Relaxed crystal structures

BaTcO3 (P63/mmc), relaxed in r2SCAN:
{"group": "P6_3/mmc", "cell": {"a": 5.798, "c": 9.502}, "sites": [["Ba", "2a", 0, 0, 0], ["Ba", "2c", "1/3", "2/3", 0.25], ["Tc", "4f", "1/3", "2/3", 0.6165], ["O", "6g", 0.5, 0, 0], ["O", "6h", 0.1771, 0.3542, 0.75]]}

RbTaO3 (P63/mmc), relaxed in r2SCAN:
{"group": "P6_3/mmc", "cell": {"a": 5.96, "c": 9.647}, "sites": [["Rb", "2a", 0, 0, 0], ["Rb", "2c", "1/3", "2/3", 0.25], ["Ta", "4f", "1/3", "2/3", 0.6066], ["O", "6g", 0.5, 0, 0], ["O", "6h", 0.1925, 0.385, 0.75]]}
